Relaxed structures from a DFT study of the Si vacancy at the Si core of the Frank partial of vacancy type in SiC (P63mc)

They can include metastable forms and reference structures, such as a clean host or a free molecule. Learned potentials proposed many of the starting structures, and made any amorphous part.

The defect in the perfect supercell (C384Si383, charge -2, net moment 2 μB), relaxed in r2SCAN:
767
Lattice="15.992 -20.1532 0 15.992 20.1532 0 0 0 12.3107" pbc="T T T"
C 16.007 -18.119 0.001
Si 17.725 -17.641 0.001
C 17.8 -15.716 0
Si 15.994 -15.159 0
C 10.66 -13.227 0
C 15.993 -13.235 0
C 21.324 -13.225 0
Si 14.22 -12.604 0
Si 19.543 -12.597 0
C 8.883 -10.702 0
C 14.215 -10.701 0
C 19.547 -10.698 0
Si 10.661 -10.078 0
Si 15.992 -10.08 0
Si 21.322 -10.078 0
C 10.66 -8.188 0
C 15.992 -8.187 0
C 21.323 -8.188 0
Si 7.106 -7.558 0
Si 12.438 -7.559 0
Si 17.769 -7.559 0
Si 23.101 -7.557 0
C 7.108 -5.664 0
C 12.438 -5.663 0
C 17.769 -5.662 0
C 23.1 -5.663 0
Si 5.328 -5.037 0
Si 10.66 -5.04 0
Si 15.992 -5.04 0
Si 21.325 -5.039 0
Si 26.66 -5.034 0
C 5.331 -3.151 0
C 10.661 -3.151 0
C 15.992 -3.151 0
C 21.323 -3.15 0
C 26.658 -3.15 0
Si 3.544 -2.519 0
Si 8.882 -2.519 0
Si 14.215 -2.52 0
Si 19.548 -2.52 0
Si 24.886 -2.517 0
C 30.052 -0.703 -0.001
C 3.56 -0.625 0
C 8.886 -0.625 0
C 14.215 -0.625 0
C 19.545 -0.625 0
C 24.876 -0.624 0
Si 5.325 0 0
Si 10.659 -0.002 0
Si 15.992 -0.002 0
Si 21.325 -0.002 0
Si 26.668 -0.006 -0.001
C 5.332 1.89 0
C 10.662 1.887 0
C 15.992 1.886 0
C 21.323 1.887 0
C 26.656 1.888 0
Si 7.103 2.518 0
Si 12.437 2.517 0
Si 17.77 2.518 0
Si 23.105 2.517 0
Si 28.449 2.509 0
C 7.11 4.414 0
C 12.439 4.412 0
C 17.769 4.412 0
C 23.1 4.413 0
C 28.433 4.415 0
Si 5.328 5.035 0
Si 10.66 5.036 0
Si 15.993 5.036 0
Si 21.326 5.035 0
Si 26.663 5.032 0
C 10.662 6.924 0
C 15.992 6.923 0
C 21.323 6.924 0
Si 8.883 7.556 0
Si 14.215 7.555 0
Si 19.547 7.556 0
Si 24.879 7.555 0
C 14.215 9.447 0
C 19.546 9.449 0
C 8.884 9.451 0
Si 10.661 10.075 0
Si 15.992 10.074 0
Si 21.323 10.075 0
C 10.661 11.961 0
C 15.992 11.957 0
C 21.323 11.961 0
Si 12.439 12.596 0
Si 17.768 12.594 0
C 12.439 14.484 0
C 17.769 14.48 0
Si 15.99 15.117 0
C 15.987 16.995 0
Si 14.208 17.66 -0.001
Si 15.132 -17.653 1.494
Si 13.334 -15.118 1.542
Si 18.659 -15.113 1.533
C 13.323 -13.221 1.539
C 18.661 -13.218 1.543
Si 11.552 -12.597 1.538
Si 16.878 -12.602 1.535
C 11.548 -10.699 1.539
C 16.881 -10.7 1.538
C 22.212 -10.701 1.539
Si 7.996 -10.078 1.539
Si 13.327 -10.081 1.538
Si 18.657 -10.079 1.539
C 7.995 -8.19 1.539
C 13.326 -8.188 1.539
C 18.657 -8.188 1.539
C 23.988 -8.189 1.539
Si 9.772 -7.558 1.539
Si 15.103 -7.559 1.539
Si 20.434 -7.558 1.539
Si 25.766 -7.556 1.538
C 9.772 -5.663 1.539
C 15.103 -5.662 1.539
C 20.434 -5.662 1.538
C 25.766 -5.664 1.538
Si 7.993 -5.038 1.539
Si 13.326 -5.04 1.539
Si 18.658 -5.04 1.538
Si 23.992 -5.037 1.538
C 2.667 -3.165 1.535
C 7.996 -3.151 1.539
C 13.326 -3.151 1.539
C 18.657 -3.15 1.538
C 23.989 -3.15 1.538
C 29.32 -3.17 1.546
Si 6.214 -2.518 1.538
Si 11.548 -2.52 1.539
Si 16.881 -2.52 1.539
Si 22.215 -2.519 1.538
Si 27.556 -2.51 1.538
C 6.223 -0.624 1.539
C 11.55 -0.625 1.539
C 16.88 -0.625 1.539
C 22.21 -0.625 1.538
Si 2.652 0.012 1.524
Si 7.993 -0.001 1.539
Si 13.326 -0.002 1.539
Si 18.658 -0.002 1.538
Si 23.993 -0.002 1.538
Si 29.347 -0.01 1.51
C 2.669 1.896 1.537
C 7.998 1.888 1.539
C 13.327 1.886 1.539
C 18.657 1.887 1.539
C 23.988 1.887 1.539
C 29.324 1.887 1.537
Si 4.432 2.519 1.538
Si 9.771 2.518 1.539
Si 15.103 2.517 1.539
Si 20.437 2.517 1.538
Si 25.774 2.514 1.537
C 4.449 4.417 1.541
C 9.774 4.413 1.539
C 15.104 4.411 1.539
C 20.434 4.412 1.539
C 25.765 4.413 1.538
Si 7.994 5.036 1.539
Si 13.326 5.036 1.539
Si 18.659 5.036 1.539
Si 23.993 5.034 1.538
C 7.997 6.926 1.539
C 13.327 6.923 1.539
C 18.658 6.923 1.539
C 23.988 6.925 1.539
Si 6.217 7.556 1.539
Si 11.549 7.556 1.539
Si 16.881 7.556 1.539
Si 22.213 7.555 1.539
C 11.55 9.449 1.539
C 16.881 9.448 1.539
C 22.211 9.45 1.539
Si 7.996 10.075 1.539
Si 13.326 10.075 1.539
Si 18.657 10.075 1.539
C 13.326 11.959 1.539
C 18.658 11.96 1.539
Si 15.104 12.595 1.538
Si 20.433 12.595 1.539
C 15.103 14.48 1.538
C 20.436 14.485 1.539
Si 13.328 15.115 1.542
Si 18.656 15.114 1.536
Si 16.871 17.636 1.533
C 15.092 -15.724 1.559
C 27.529 -0.62 1.555
C 0.975 -0.696 1.689
C 15.99 -18.26 3.077
Si 17.761 -17.639 3.068
C 17.769 -15.735 3.075
Si 15.985 -15.117 3.074
C 10.661 -13.227 3.077
C 15.995 -13.22 3.081
C 21.324 -13.225 3.079
Si 14.217 -12.599 3.076
Si 19.544 -12.595 3.079
C 8.884 -10.701 3.078
C 14.215 -10.699 3.078
C 19.547 -10.697 3.079
Si 10.662 -10.079 3.077
Si 15.993 -10.08 3.077
Si 21.323 -10.077 3.078
C 10.661 -8.188 3.078
C 15.992 -8.188 3.078
C 21.323 -8.188 3.078
Si 7.106 -7.557 3.078
Si 12.438 -7.559 3.078
Si 17.769 -7.559 3.077
Si 23.101 -7.557 3.077
C 7.107 -5.664 3.078
C 12.438 -5.663 3.078
C 17.769 -5.662 3.077
C 23.1 -5.663 3.077
Si 5.327 -5.036 3.077
Si 10.66 -5.04 3.078
Si 15.992 -5.04 3.077
Si 21.325 -5.039 3.077
Si 26.656 -5.036 3.077
C 5.329 -3.151 3.077
C 10.661 -3.151 3.078
C 15.992 -3.151 3.077
C 21.322 -3.15 3.077
C 26.653 -3.152 3.077
Si 3.544 -2.512 3.07
Si 8.882 -2.519 3.078
Si 14.215 -2.52 3.078
Si 19.547 -2.52 3.077
Si 24.881 -2.518 3.078
C 3.566 -0.62 3.078
C 8.886 -0.625 3.078
C 14.215 -0.625 3.077
C 19.545 -0.625 3.077
C 24.868 -0.625 3.082
C 30.2 -0.629 3.081
Si 5.329 0.001 3.079
Si 10.659 -0.002 3.078
Si 15.992 -0.002 3.077
Si 21.324 -0.002 3.077
Si 26.653 -0.001 3.078
Si 31.971 0.007 3.058
C 5.334 1.89 3.078
C 10.662 1.887 3.078
C 15.992 1.886 3.077
C 21.323 1.887 3.077
C 26.652 1.889 3.079
Si 7.104 2.518 3.078
Si 12.437 2.517 3.078
Si 17.77 2.518 3.077
Si 23.104 2.517 3.077
Si 28.442 2.512 3.066
C 7.111 4.414 3.079
C 12.439 4.412 3.078
C 17.769 4.412 3.077
C 23.099 4.413 3.077
C 28.427 4.414 3.079
Si 5.329 5.035 3.078
Si 10.661 5.036 3.078
Si 15.993 5.036 3.078
Si 21.325 5.036 3.077
Si 26.658 5.033 3.077
C 10.662 6.924 3.078
C 15.992 6.923 3.078
C 21.323 6.925 3.078
Si 8.883 7.556 3.078
Si 14.215 7.556 3.078
Si 19.547 7.556 3.078
Si 24.879 7.555 3.078
C 14.215 9.448 3.078
C 19.546 9.449 3.078
C 8.884 9.45 3.078
Si 10.661 10.075 3.077
Si 15.992 10.075 3.078
Si 21.323 10.075 3.078
C 10.66 11.961 3.078
C 15.992 11.959 3.078
C 21.322 11.962 3.078
Si 12.438 12.594 3.078
Si 17.768 12.596 3.078
C 12.436 14.481 3.08
C 17.768 14.485 3.077
Si 15.987 15.114 3.077
C 15.985 16.987 3.079
Si 14.215 17.633 3.071
Si 15.107 -17.637 4.608
C 15.103 -15.737 4.619
Si 13.328 -15.121 4.615
Si 18.652 -15.12 4.613
C 13.327 -13.226 4.616
C 18.659 -13.225 4.617
Si 11.552 -12.599 4.616
Si 16.881 -12.596 4.616
C 11.549 -10.701 4.616
C 16.882 -10.697 4.617
C 22.212 -10.701 4.617
Si 7.996 -10.078 4.617
Si 13.328 -10.08 4.616
Si 18.658 -10.077 4.617
C 7.995 -8.189 4.617
C 13.326 -8.188 4.617
C 18.657 -8.186 4.617
C 23.988 -8.19 4.616
Si 9.772 -7.558 4.617
Si 15.103 -7.559 4.616
Si 20.435 -7.558 4.616
Si 25.766 -7.557 4.616
C 9.772 -5.663 4.617
C 15.103 -5.662 4.616
C 20.434 -5.662 4.616
C 25.764 -5.665 4.616
Si 7.993 -5.038 4.616
Si 13.326 -5.04 4.616
Si 18.658 -5.039 4.616
Si 23.99 -5.038 4.616
C 7.995 -3.151 4.617
C 13.327 -3.151 4.616
C 18.657 -3.15 4.616
C 23.986 -3.151 4.616
C 29.316 -3.153 4.617
C 2.662 -3.149 4.614
Si 6.214 -2.518 4.616
Si 11.549 -2.52 4.616
Si 16.881 -2.52 4.616
Si 22.213 -2.519 4.616
Si 27.543 -2.518 4.615
C 0.88 -0.621 4.623
C 6.223 -0.624 4.619
C 11.551 -0.625 4.616
C 16.88 -0.625 4.616
C 22.207 -0.625 4.617
C 27.536 -0.625 4.618
Si 2.656 -0.002 4.61
Si 7.994 -0.001 4.617
Si 13.326 -0.002 4.616
Si 18.657 -0.002 4.616
Si 23.987 -0.002 4.617
Si 29.32 -0.003 4.611
C 2.664 1.889 4.615
C 7.998 1.888 4.617
C 13.328 1.886 4.616
C 18.657 1.887 4.616
C 23.987 1.888 4.617
C 29.317 1.888 4.616
Si 4.436 2.516 4.615
Si 9.771 2.518 4.617
Si 15.104 2.517 4.616
Si 20.436 2.518 4.616
Si 25.77 2.517 4.615
C 4.443 4.414 4.617
C 9.774 4.413 4.617
C 15.104 4.412 4.616
C 20.434 4.412 4.616
C 25.763 4.414 4.617
Si 7.995 5.036 4.617
Si 13.327 5.036 4.616
Si 18.659 5.036 4.616
Si 23.991 5.035 4.616
C 7.997 6.926 4.617
C 13.327 6.923 4.616
C 18.657 6.924 4.616
C 23.987 6.926 4.617
Si 6.218 7.556 4.617
Si 11.549 7.556 4.616
Si 16.881 7.556 4.616
Si 22.213 7.556 4.617
C 11.55 9.449 4.616
C 16.881 9.448 4.616
C 22.211 9.451 4.617
Si 7.996 10.075 4.617
Si 13.327 10.074 4.617
Si 18.657 10.076 4.617
C 13.326 11.959 4.617
C 18.657 11.962 4.617
Si 15.103 12.595 4.617
Si 20.432 12.598 4.616
C 15.101 14.483 4.618
C 20.433 14.49 4.616
Si 13.326 15.116 4.616
Si 18.652 15.12 4.614
Si 16.871 17.641 4.609
C 15.988 -18.262 6.155
Si 17.765 -17.639 6.156
C 17.769 -15.738 6.156
Si 15.989 -15.12 6.156
C 10.661 -13.227 6.155
C 15.994 -13.224 6.155
C 21.324 -13.227 6.155
Si 14.217 -12.6 6.155
Si 19.544 -12.598 6.155
C 8.884 -10.702 6.155
C 14.215 -10.7 6.155
C 19.547 -10.7 6.155
Si 10.662 -10.079 6.155
Si 15.993 -10.078 6.155
Si 21.322 -10.078 6.155
C 10.661 -8.189 6.155
C 15.992 -8.187 6.155
C 21.323 -8.188 6.155
Si 7.106 -7.557 6.155
Si 12.438 -7.559 6.155
Si 17.769 -7.558 6.155
Si 23.1 -7.558 6.155
C 7.106 -5.663 6.155
C 12.438 -5.663 6.155
C 17.769 -5.662 6.155
C 23.099 -5.664 6.155
Si 5.326 -5.036 6.155
Si 10.66 -5.039 6.155
Si 15.992 -5.04 6.155
Si 21.324 -5.039 6.155
Si 26.654 -5.038 6.155
C 10.661 -3.151 6.155
C 15.992 -3.15 6.155
C 21.321 -3.151 6.155
C 26.65 -3.152 6.155
C 5.328 -3.15 6.155
Si 3.545 -2.515 6.155
Si 8.882 -2.519 6.155
Si 14.215 -2.52 6.155
Si 19.547 -2.52 6.155
Si 24.878 -2.519 6.155
C 3.551 -0.623 6.155
C 8.888 -0.625 6.155
C 14.215 -0.625 6.155
C 19.543 -0.625 6.155
C 24.872 -0.625 6.155
C 30.2 -0.625 6.155
Si 5.324 -0.001 6.155
Si 10.661 -0.002 6.155
Si 15.992 -0.002 6.155
Si 21.322 -0.002 6.155
Si 26.655 -0.002 6.155
Si 31.979 0.001 6.155
C 5.331 1.888 6.155
C 10.663 1.887 6.155
C 15.992 1.886 6.155
C 21.322 1.887 6.155
C 26.652 1.888 6.155
Si 7.103 2.517 6.155
Si 12.438 2.518 6.155
Si 17.77 2.518 6.155
Si 23.102 2.518 6.155
Si 28.436 2.515 6.155
C 7.108 4.413 6.155
C 12.439 4.412 6.155
C 17.769 4.412 6.155
C 23.098 4.413 6.155
C 28.429 4.414 6.155
Si 5.326 5.035 6.155
Si 10.661 5.036 6.155
Si 15.993 5.036 6.155
Si 21.325 5.036 6.155
Si 26.656 5.034 6.155
C 10.662 6.924 6.155
C 15.992 6.923 6.155
C 21.322 6.925 6.155
Si 8.884 7.556 6.155
Si 14.215 7.555 6.155
Si 19.547 7.556 6.155
Si 24.879 7.555 6.155
C 14.216 9.448 6.155
C 19.546 9.45 6.155
C 8.885 9.451 6.155
Si 10.661 10.075 6.155
Si 15.992 10.075 6.155
Si 21.322 10.076 6.155
C 10.661 11.962 6.155
C 15.992 11.959 6.155
C 21.322 11.964 6.155
Si 12.439 12.595 6.155
Si 17.768 12.598 6.155
C 12.436 14.486 6.155
C 17.767 14.489 6.155
Si 15.988 15.118 6.155
C 15.989 17.001 6.155
Si 14.213 17.636 6.155
Si 15.107 -17.637 7.703
C 15.103 -15.737 7.692
Si 13.328 -15.121 7.696
Si 18.652 -15.12 7.698
C 13.327 -13.226 7.694
C 18.659 -13.225 7.693
Si 11.552 -12.599 7.695
Si 16.881 -12.597 7.695
C 11.549 -10.701 7.694
C 16.882 -10.698 7.693
C 22.212 -10.701 7.694
Si 7.996 -10.078 7.694
Si 13.328 -10.08 7.694
Si 18.658 -10.077 7.694
C 7.995 -8.189 7.694
C 13.326 -8.188 7.694
C 18.657 -8.186 7.694
C 23.988 -8.19 7.694
Si 9.772 -7.558 7.694
Si 15.103 -7.559 7.694
Si 20.435 -7.558 7.694
Si 25.766 -7.557 7.694
C 9.772 -5.663 7.694
C 15.103 -5.662 7.694
C 20.434 -5.662 7.694
C 25.764 -5.665 7.694
Si 7.993 -5.038 7.694
Si 13.326 -5.04 7.694
Si 18.658 -5.039 7.694
Si 23.99 -5.038 7.694
C 7.995 -3.151 7.694
C 13.327 -3.151 7.694
C 18.657 -3.15 7.694
C 23.986 -3.151 7.694
C 29.316 -3.154 7.692
C 2.662 -3.149 7.696
Si 6.214 -2.518 7.695
Si 11.549 -2.52 7.694
Si 16.881 -2.52 7.694
Si 22.213 -2.519 7.694
Si 27.543 -2.518 7.695
C 0.88 -0.622 7.687
C 6.223 -0.624 7.692
C 11.551 -0.625 7.694
C 16.88 -0.625 7.694
C 22.207 -0.625 7.693
C 27.536 -0.625 7.691
Si 2.656 -0.002 7.701
Si 7.994 -0.001 7.693
Si 13.326 -0.002 7.694
Si 18.657 -0.002 7.694
Si 23.987 -0.002 7.693
Si 29.32 -0.003 7.699
C 2.664 1.889 7.696
C 7.998 1.888 7.694
C 13.328 1.886 7.694
C 18.657 1.887 7.694
C 23.987 1.888 7.693
C 29.317 1.888 7.695
Si 4.436 2.516 7.696
Si 9.771 2.518 7.694
Si 15.104 2.517 7.694
Si 20.436 2.518 7.694
Si 25.77 2.517 7.695
C 4.442 4.414 7.695
C 9.774 4.413 7.694
C 15.104 4.412 7.694
C 20.434 4.412 7.694
C 25.763 4.414 7.693
Si 7.995 5.036 7.694
Si 13.327 5.036 7.694
Si 18.659 5.036 7.694
Si 23.991 5.035 7.694
C 7.997 6.926 7.694
C 13.327 6.923 7.694
C 18.657 6.924 7.694
C 23.987 6.926 7.694
Si 6.218 7.556 7.694
Si 11.549 7.556 7.694
Si 16.881 7.556 7.694
Si 22.213 7.556 7.694
C 11.55 9.449 7.694
C 16.881 9.448 7.694
C 22.211 9.451 7.694
Si 7.996 10.075 7.694
Si 13.327 10.074 7.694
Si 18.657 10.076 7.694
C 13.326 11.958 7.693
C 18.657 11.962 7.694
Si 15.103 12.595 7.693
Si 20.432 12.597 7.694
C 15.101 14.482 7.692
C 20.433 14.49 7.694
Si 13.326 15.116 7.694
Si 18.652 15.12 7.696
Si 16.871 17.64 7.701
C 15.99 -18.261 9.235
Si 17.761 -17.639 9.243
C 17.768 -15.736 9.236
Si 15.985 -15.117 9.237
C 10.661 -13.227 9.233
C 15.995 -13.22 9.23
C 21.324 -13.225 9.232
Si 14.217 -12.599 9.235
Si 19.544 -12.595 9.232
C 8.884 -10.702 9.233
C 14.215 -10.699 9.233
C 19.547 -10.697 9.231
Si 10.662 -10.079 9.233
Si 15.993 -10.08 9.234
Si 21.322 -10.077 9.232
C 10.661 -8.188 9.233
C 15.992 -8.188 9.233
C 21.323 -8.188 9.233
Si 7.106 -7.557 9.233
Si 12.438 -7.559 9.233
Si 17.769 -7.559 9.233
Si 23.101 -7.557 9.233
C 7.107 -5.664 9.233
C 12.438 -5.663 9.233
C 17.769 -5.662 9.233
C 23.1 -5.663 9.233
Si 5.327 -5.036 9.234
Si 10.66 -5.04 9.233
Si 15.992 -5.04 9.233
Si 21.325 -5.039 9.233
Si 26.656 -5.036 9.233
C 5.329 -3.151 9.233
C 10.661 -3.151 9.233
C 15.992 -3.151 9.233
C 21.322 -3.15 9.233
C 26.652 -3.152 9.233
Si 3.544 -2.512 9.24
Si 8.882 -2.519 9.233
Si 14.215 -2.52 9.233
Si 19.547 -2.52 9.233
Si 24.881 -2.518 9.232
C 3.565 -0.621 9.233
C 8.886 -0.625 9.233
C 14.215 -0.625 9.233
C 19.545 -0.625 9.233
C 24.868 -0.625 9.228
C 30.199 -0.63 9.229
Si 5.329 0.001 9.232
Si 10.659 -0.002 9.233
Si 15.992 -0.002 9.233
Si 21.324 -0.002 9.233
Si 26.652 -0.001 9.232
C 5.334 1.89 9.233
C 10.662 1.887 9.233
C 15.992 1.886 9.233
C 21.323 1.887 9.233
C 26.652 1.889 9.231
Si 7.104 2.518 9.233
Si 12.437 2.517 9.233
Si 17.77 2.518 9.233
Si 23.104 2.517 9.233
Si 28.442 2.511 9.245
C 7.11 4.414 9.232
C 12.439 4.412 9.233
C 17.769 4.412 9.233
C 23.099 4.413 9.233
C 28.427 4.413 9.231
Si 5.329 5.035 9.233
Si 10.661 5.036 9.233
Si 15.993 5.036 9.233
Si 21.325 5.036 9.233
Si 26.658 5.033 9.233
C 10.662 6.924 9.233
C 15.992 6.923 9.233
C 21.323 6.925 9.233
Si 8.883 7.556 9.233
Si 14.215 7.556 9.233
Si 19.547 7.556 9.233
Si 24.879 7.555 9.233
C 14.215 9.448 9.233
C 19.546 9.449 9.232
C 8.884 9.45 9.233
Si 10.661 10.075 9.233
Si 15.992 10.075 9.233
Si 21.323 10.075 9.232
C 10.66 11.961 9.233
C 15.992 11.959 9.232
C 21.322 11.962 9.232
Si 12.438 12.594 9.232
Si 17.768 12.596 9.233
C 12.436 14.481 9.23
C 17.768 14.485 9.233
Si 15.987 15.113 9.233
C 15.985 16.986 9.231
Si 14.215 17.633 9.238
Si 31.971 0.007 9.252
C 0.974 -0.698 10.62
Si 15.132 -17.654 10.818
C 15.092 -15.724 10.752
Si 13.335 -15.118 10.768
Si 18.659 -15.113 10.778
C 13.323 -13.221 10.772
C 18.661 -13.218 10.767
Si 11.552 -12.597 10.773
Si 16.878 -12.602 10.775
C 11.548 -10.699 10.772
C 16.881 -10.7 10.772
C 22.212 -10.701 10.771
Si 7.996 -10.078 10.772
Si 13.327 -10.081 10.773
Si 18.657 -10.08 10.772
C 7.995 -8.19 10.771
C 13.326 -8.188 10.772
C 18.657 -8.188 10.772
C 23.988 -8.189 10.772
Si 9.772 -7.558 10.772
Si 15.103 -7.559 10.772
Si 20.434 -7.558 10.772
Si 25.766 -7.556 10.772
C 9.772 -5.663 10.771
C 15.103 -5.662 10.772
C 20.434 -5.662 10.772
C 25.766 -5.664 10.772
Si 7.993 -5.038 10.772
Si 13.326 -5.04 10.772
Si 18.658 -5.04 10.772
Si 23.992 -5.037 10.772
C 2.667 -3.165 10.775
C 7.996 -3.151 10.772
C 13.326 -3.151 10.772
C 18.657 -3.15 10.772
C 23.989 -3.15 10.772
C 29.319 -3.17 10.763
Si 6.214 -2.518 10.772
Si 11.548 -2.52 10.772
Si 16.881 -2.52 10.772
Si 22.215 -2.519 10.772
Si 27.556 -2.51 10.772
C 6.223 -0.624 10.772
C 11.55 -0.625 10.772
C 16.88 -0.625 10.772
C 22.21 -0.625 10.772
C 27.528 -0.621 10.755
Si 2.651 0.011 10.787
Si 7.993 -0.001 10.772
Si 13.326 -0.002 10.772
Si 18.658 -0.002 10.772
Si 23.993 -0.003 10.772
Si 29.347 -0.01 10.799
C 2.669 1.896 10.774
C 7.997 1.888 10.772
C 13.327 1.886 10.772
C 18.657 1.887 10.772
C 23.988 1.887 10.771
C 29.324 1.886 10.773
Si 4.432 2.519 10.773
Si 9.77 2.518 10.772
Si 15.103 2.517 10.772
Si 20.437 2.517 10.772
Si 25.774 2.514 10.773
C 4.449 4.417 10.77
C 9.774 4.413 10.772
C 15.104 4.411 10.772
C 20.434 4.412 10.772
C 25.765 4.413 10.772
Si 7.994 5.036 10.772
Si 13.326 5.036 10.772
Si 18.659 5.036 10.772
Si 23.993 5.034 10.772
C 7.997 6.926 10.772
C 13.327 6.923 10.772
C 18.658 6.923 10.772
C 23.988 6.925 10.772
Si 6.217 7.556 10.772
Si 11.549 7.556 10.772
Si 16.881 7.556 10.772
Si 22.213 7.555 10.772
C 11.55 9.449 10.772
C 16.881 9.448 10.771
C 22.211 9.45 10.771
Si 7.996 10.075 10.772
Si 13.326 10.075 10.772
Si 18.657 10.075 10.771
C 13.326 11.959 10.771
C 18.657 11.96 10.771
Si 15.104 12.594 10.772
Si 20.433 12.595 10.772
C 15.103 14.48 10.772
C 20.436 14.485 10.772
Si 13.328 15.115 10.768
Si 18.656 15.114 10.774
Si 16.871 17.635 10.777
